Relaxed structures: Fm-3m NiSi2(111) on Cm AlGa3N4(010) [wurtzite (11-20)]

9 cells of NiSi2(111) on 2 of AlGa3N4(010), with [1-10] along [001]; the film is strained by +4.1% and −4.0% in the plane and +0.3% along its normal. The learned potential PET-MAD placed the film on the substrate, for up to three pairs of terminations. DFT then relaxed up to 6 Å on each side of the interface, with the rest of the substrate held and the rest of the film rigid, and the same atoms of each slab alone.

The interface (24 Al, 72 Ga, 96 N, 36 Ni and 72 Si atoms), relaxed in r2SCAN+rVV10:
300
Lattice="-10.9508 0 0 -5.4764 -10.2742 0 0 0 43.2" pbc="T T F"
N -15.55 -9.629 6.589
N -10.075 -9.629 6.589
N -10.048 -4.421 6.631
N -4.573 -4.421 6.631
N -8.239 -1.91 6.644
N -2.764 -1.91 6.644
N -13.671 -7.058 6.697
N -8.196 -7.058 6.697
Ga -8.414 -5.245 6.838
Ga -2.938 -5.245 6.838
Ga -8.394 -0.103 6.841
Ga -2.919 -0.103 6.841
Ga -9.869 -7.825 6.853
Ga -4.394 -7.825 6.853
Al -9.859 -2.663 6.872
Al -4.383 -2.663 6.872
Ga -10.977 -10.272 8.157
Ga -5.502 -10.272 8.157
N -12.781 -9.584 8.197
N -7.306 -9.584 8.197
Al -12.762 -7.685 8.189
Al -7.287 -7.685 8.189
N -10.992 -7.071 8.207
N -5.516 -7.071 8.207
Ga -10.965 -5.12 8.158
Ga -5.49 -5.12 8.158
N -12.778 -4.493 8.199
N -7.302 -4.493 8.199
Ga -7.282 -2.554 8.168
Ga -1.807 -2.554 8.168
N -10.915 -1.951 8.222
N -5.44 -1.951 8.222
Ga -13.69 -10.26 9.814
Ga -8.214 -10.26 9.814
N -15.528 -9.641 9.778
N -10.052 -9.641 9.778
Ga -10.033 -7.693 9.815
Ga -4.557 -7.693 9.815
N -13.644 -7.101 9.796
N -8.168 -7.101 9.796
Ga -8.221 -5.138 9.808
Ga -2.745 -5.138 9.808
N -10.043 -4.46 9.783
N -4.568 -4.46 9.783
Al -10.03 -2.558 9.814
Al -4.554 -2.558 9.814
N -8.238 -1.939 9.79
N -2.763 -1.939 9.79
N -12.769 -9.585 11.371
N -7.293 -9.585 11.371
Al -12.774 -7.687 11.371
Al -7.298 -7.687 11.371
N -10.986 -7.069 11.371
N -5.511 -7.069 11.371
Ga -10.942 -5.117 11.371
Ga -5.466 -5.117 11.371
N -12.775 -4.5 11.371
N -7.3 -4.5 11.371
Ga -7.299 -2.556 11.371
Ga -1.824 -2.556 11.371
N -10.91 -1.962 11.371
N -5.435 -1.962 11.371
Ga -5.476 -0.001 11.371
Ga 0 -0.001 11.371
Ga -13.68 -10.254 12.952
Ga -8.204 -10.254 12.952
N -15.513 -9.637 12.952
N -10.038 -9.637 12.952
Ga -10.037 -7.693 12.952
Ga -4.562 -7.693 12.952
N -13.648 -7.099 12.952
N -8.173 -7.099 12.952
Ga -8.214 -5.138 12.952
Ga -2.738 -5.138 12.952
N -10.03 -4.448 12.952
N -4.555 -4.448 12.952
Al -10.036 -2.55 12.952
Al -4.56 -2.55 12.952
N -8.248 -1.932 12.952
N -2.773 -1.932 12.952
N -12.769 -9.585 14.533
N -7.293 -9.585 14.533
Al -12.774 -7.687 14.533
Al -7.298 -7.687 14.533
N -10.986 -7.069 14.533
N -5.511 -7.069 14.533
Ga -10.942 -5.117 14.533
Ga -5.466 -5.117 14.533
N -12.775 -4.5 14.533
N -7.3 -4.5 14.533
Ga -7.299 -2.556 14.533
Ga -1.824 -2.556 14.533
N -10.91 -1.962 14.533
N -5.435 -1.962 14.533
Ga -5.476 -0.001 14.533
Ga 0 -0.001 14.533
Ga -13.68 -10.254 16.113
Ga -8.204 -10.254 16.113
N -15.513 -9.637 16.113
N -10.038 -9.637 16.113
Ga -10.037 -7.693 16.113
Ga -4.562 -7.693 16.113
N -13.648 -7.099 16.113
N -8.173 -7.099 16.113
Ga -8.214 -5.138 16.113
Ga -2.738 -5.138 16.113
N -10.03 -4.448 16.113
N -4.555 -4.448 16.113
Al -10.036 -2.55 16.113
Al -4.56 -2.55 16.113
N -8.248 -1.932 16.113
N -2.773 -1.932 16.113
N -12.769 -9.585 17.694
N -7.293 -9.585 17.694
Al -12.774 -7.687 17.694
Al -7.298 -7.687 17.694
N -10.986 -7.069 17.694
N -5.511 -7.069 17.694
Ga -10.942 -5.117 17.694
Ga -5.466 -5.117 17.694
N -12.775 -4.5 17.694
N -7.3 -4.5 17.694
Ga -7.299 -2.556 17.694
Ga -1.824 -2.556 17.694
N -10.91 -1.962 17.694
N -5.435 -1.962 17.694
Ga -5.476 -0.001 17.694
Ga 0 -0.001 17.694
Ga -13.685 -10.256 19.285
Ga -8.218 -10.246 19.273
N -15.516 -9.636 19.266
N -10.054 -9.635 19.291
Ga -10.045 -7.69 19.284
Ga -4.564 -7.696 19.273
N -13.653 -7.098 19.269
N -8.181 -7.102 19.272
Ga -13.688 -5.142 19.255
Ga -8.21 -5.141 19.278
N -10.019 -4.453 19.269
N -4.551 -4.452 19.261
Al -10.025 -2.554 19.255
Al -4.555 -2.55 19.276
N -8.236 -1.934 19.274
N -2.772 -1.921 19.266
Ga -5.486 -10.268 20.839
Al -12.781 -7.701 20.847
N -5.515 -7.088 20.844
Ga -5.482 -5.143 20.824
N -12.734 -4.475 20.796
Ga -1.823 -2.539 20.839
N -10.917 -1.945 20.808
N -12.802 -9.595 20.883
N -7.314 -9.594 20.871
Al -7.304 -7.693 20.854
N -10.994 -7.06 20.863
Ga -10.913 -5.11 20.86
N -7.302 -4.506 20.866
Ga -7.265 -2.559 20.851
N -5.416 -1.957 20.86
Ga -5.515 -0.003 20.87
Ga -2.741 -5.145 22.299
N -4.539 -4.466 22.343
Al -9.951 -2.479 22.331
Ga -8.3 -10.24 22.416
N -15.53 -9.656 22.423
N -13.673 -7.089 22.396
N -8.217 -7.104 22.408
N -9.963 -4.374 22.418
N -8.166 -1.93 22.422
N -2.799 -1.913 22.43
Ga -13.68 -10.256 22.517
N -10.117 -9.619 22.465
Ga -10.057 -7.659 22.466
Ga -4.575 -7.734 22.455
Ga -8.168 -5.173 22.468
Al -4.588 -2.598 22.452
N -10.975 -6.837 23.949
N -12.864 -4.494 23.89
Ga -1.781 -2.499 23.949
N -10.788 -1.843 23.877
Ga -5.599 -10.167 23.988
N -12.712 -9.431 24.017
Al -7.367 -7.66 24.005
Al -12.738 -7.507 23.986
N -5.589 -7.205 23.976
Ga -5.143 -5.353 23.977
Ga -10.958 -4.764 24.013
N -5.552 -2.041 24.011
N -7.585 -9.549 24.056
N -7.109 -4.717 24.066
Ga -7.461 -2.735 24.141
Ga -5.425 -0.039 24.092
Si -2.97 -5.242 25.191
Si -9.631 -2.274 25.249
Si -8.551 -9.523 25.63
Si -10.614 -6.472 25.661
Si -7.252 -5.478 25.686
Si -12.733 -9.471 25.81
Si -5.255 -2.381 25.774
Si -5.26 -9.48 26.153
Si -1.7 -2.562 26.227
Ni -8.614 -7.193 26.376
Ni -12.7 -7.132 26.481
Ni -5.512 -7.146 26.451
Ni -10.742 -3.975 26.457
Ni -5.143 -0.098 26.477
Ni -3.575 -3.653 26.775
Ni -6.999 -3.53 26.794
Ni -8.927 -0.364 26.756
Ni -1.57 -0.424 26.958
Si -14.486 -8.273 27.284
Si -10.712 -8.258 27.272
Si -5.31 -4.982 27.301
Si -12.658 -4.944 27.321
Si -8.879 -4.869 27.336
Si -7.022 -1.358 27.307
Si -7.096 -8.492 27.422
Si -10.666 -1.669 27.375
Si -3.521 -1.448 27.416
Si -12.653 -7.167 28.813
Si -8.914 -7.147 28.773
Si -5.338 -7.12 28.797
Si -10.783 -3.84 28.824
Si -5.293 -0.257 28.833
Si -3.538 -3.756 28.984
Si -7.139 -3.721 28.975
Si -8.949 -0.341 28.981
Si -1.685 -0.335 29.133
Ni -10.785 -8.311 29.626
Ni -14.48 -8.342 29.659
Ni -7.14 -8.338 29.717
Ni -12.632 -4.962 29.672
Ni -8.965 -4.968 29.694
Ni -5.35 -4.962 29.729
Ni -10.784 -1.599 29.706
Ni -7.091 -1.46 29.724
Ni -3.542 -1.501 29.751
Si -12.619 -9.505 30.446
Si -5.307 -9.582 30.471
Si -9.001 -9.533 30.479
Si -7.155 -6.15 30.486
Si -10.804 -6.13 30.463
Si -3.515 -6.147 30.462
Si -8.937 -2.722 30.454
Si -5.334 -2.729 30.498
Si -1.692 -2.744 30.456
Si -14.478 -8.404 32.024
Si -10.828 -8.404 32.024
Si -7.177 -8.404 32.024
Si -12.652 -4.979 32.024
Si -9.002 -4.979 32.024
Si -5.352 -4.979 32.024
Si -10.827 -1.554 32.024
Si -7.176 -1.554 32.024
Si -3.526 -1.554 32.024
Ni -12.654 -9.605 32.783
Ni -9.004 -9.605 32.783
Ni -5.353 -9.605 32.783
Ni -10.828 -6.18 32.783
Ni -7.178 -6.18 32.783
Ni -3.528 -6.18 32.783
Ni -9.003 -2.755 32.783
Ni -5.353 -2.755 32.783
Ni -1.702 -2.755 32.783
Si -12.652 -7.374 33.587
Si -9.002 -7.374 33.587
Si -5.351 -7.374 33.587
Si -10.826 -3.95 33.587
Si -7.176 -3.95 33.587
Si -3.526 -3.95 33.587
Si -9.001 -0.525 33.587
Si -5.351 -0.525 33.587
Si -1.7 -0.525 33.587
Si -12.653 -9.568 35.144
Si -9.002 -9.568 35.144
Si -5.352 -9.568 35.144
Si -10.827 -6.143 35.144
Si -7.177 -6.143 35.144
Si -3.527 -6.143 35.144
Si -9.002 -2.719 35.144
Si -5.352 -2.719 35.144
Si -1.701 -2.719 35.144
Ni -12.653 -7.345 35.873
Ni -9.003 -7.345 35.873
Ni -5.353 -7.345 35.873
Ni -10.828 -3.92 35.873
Ni -7.178 -3.92 35.873
Ni -3.527 -3.92 35.873
Ni -9.002 -0.495 35.873
Ni -5.352 -0.495 35.873
Ni -1.702 -0.495 35.873
Si -14.478 -8.552 36.641
Si -10.828 -8.552 36.641
Si -7.177 -8.552 36.641
Si -12.652 -5.128 36.641
Si -9.002 -5.128 36.641
Si -5.352 -5.128 36.641
Si -10.827 -1.703 36.641
Si -7.177 -1.703 36.641
Si -3.526 -1.703 36.641

The strained slab of Fm-3m NiSi2(111) alone (36 Ni and 72 Si atoms), relaxed in r2SCAN+rVV10:
108
Lattice="-10.9508 0 0 -5.4764 -10.2742 0 0 0 24" pbc="T T F"
Si -12.59 -9.387 6.649
Si -8.94 -9.387 6.649
Si -5.289 -9.387 6.649
Si -10.764 -5.963 6.649
Si -7.114 -5.963 6.649
Si -3.464 -5.963 6.649
Si -8.939 -2.538 6.649
Si -5.289 -2.538 6.649
Si -1.638 -2.538 6.649
Ni -12.587 -7.153 7.376
Ni -8.937 -7.153 7.376
Ni -5.286 -7.153 7.376
Ni -10.761 -3.728 7.376
Ni -7.111 -3.728 7.376
Ni -3.461 -3.728 7.376
Ni -8.936 -0.303 7.376
Ni -5.286 -0.303 7.376
Ni -1.635 -0.303 7.376
Si -14.413 -8.347 8.084
Si -10.762 -8.347 8.084
Si -7.112 -8.347 8.084
Si -12.587 -4.922 8.084
Si -8.937 -4.922 8.084
Si -5.287 -4.922 8.084
Si -10.762 -1.498 8.084
Si -7.112 -1.497 8.084
Si -3.461 -1.497 8.084
Si -12.593 -7.147 9.659
Si -8.943 -7.147 9.659
Si -5.293 -7.147 9.659
Si -10.768 -3.723 9.659
Si -7.117 -3.723 9.659
Si -3.467 -3.723 9.659
Si -8.942 -0.298 9.659
Si -5.292 -0.298 9.659
Si -1.642 -0.298 9.659
Ni -14.42 -8.337 10.443
Ni -10.77 -8.337 10.442
Ni -7.12 -8.337 10.443
Ni -12.595 -4.912 10.442
Ni -8.945 -4.912 10.443
Ni -5.294 -4.912 10.443
Ni -10.769 -1.488 10.443
Ni -7.119 -1.488 10.443
Ni -3.469 -1.488 10.443
Si -12.598 -9.535 11.222
Si -8.948 -9.535 11.222
Si -5.298 -9.535 11.222
Si -10.773 -6.11 11.222
Si -7.123 -6.11 11.222
Si -3.472 -6.11 11.222
Si -8.947 -2.686 11.222
Si -5.297 -2.686 11.222
Si -1.647 -2.686 11.222
Si -14.439 -8.356 12.774
Si -10.789 -8.356 12.774
Si -7.138 -8.356 12.774
Si -12.613 -4.931 12.774
Si -8.963 -4.931 12.774
Si -5.313 -4.931 12.774
Si -10.788 -1.506 12.774
Si -7.138 -1.506 12.774
Si -3.487 -1.506 12.774
Ni -12.615 -9.557 13.533
Ni -8.964 -9.557 13.533
Ni -5.314 -9.557 13.533
Ni -10.789 -6.132 13.533
Ni -7.139 -6.132 13.533
Ni -3.489 -6.132 13.533
Ni -8.964 -2.707 13.533
Ni -5.314 -2.707 13.533
Ni -1.663 -2.707 13.533
Si -12.613 -7.326 14.338
Si -8.963 -7.326 14.338
Si -5.312 -7.326 14.338
Si -10.787 -3.902 14.338
Si -7.137 -3.902 14.338
Si -3.487 -3.902 14.338
Si -8.962 -0.477 14.338
Si -5.312 -0.477 14.338
Si -1.661 -0.477 14.338
Si -12.614 -9.52 15.894
Si -8.964 -9.52 15.894
Si -5.313 -9.52 15.894
Si -10.788 -6.095 15.894
Si -7.138 -6.095 15.894
Si -3.488 -6.095 15.894
Si -8.963 -2.671 15.894
Si -5.313 -2.671 15.894
Si -1.662 -2.671 15.894
Ni -12.614 -7.297 16.623
Ni -8.964 -7.297 16.623
Ni -5.314 -7.297 16.623
Ni -10.789 -3.872 16.623
Ni -7.139 -3.872 16.623
Ni -3.488 -3.872 16.623
Ni -8.964 -0.447 16.623
Ni -5.313 -0.447 16.623
Ni -1.663 -0.447 16.623
Si -14.439 -8.504 17.391
Si -10.789 -8.504 17.391
Si -7.138 -8.504 17.391
Si -12.613 -5.08 17.391
Si -8.963 -5.08 17.391
Si -5.313 -5.08 17.391
Si -10.788 -1.655 17.391
Si -7.138 -1.655 17.391
Si -3.487 -1.655 17.391
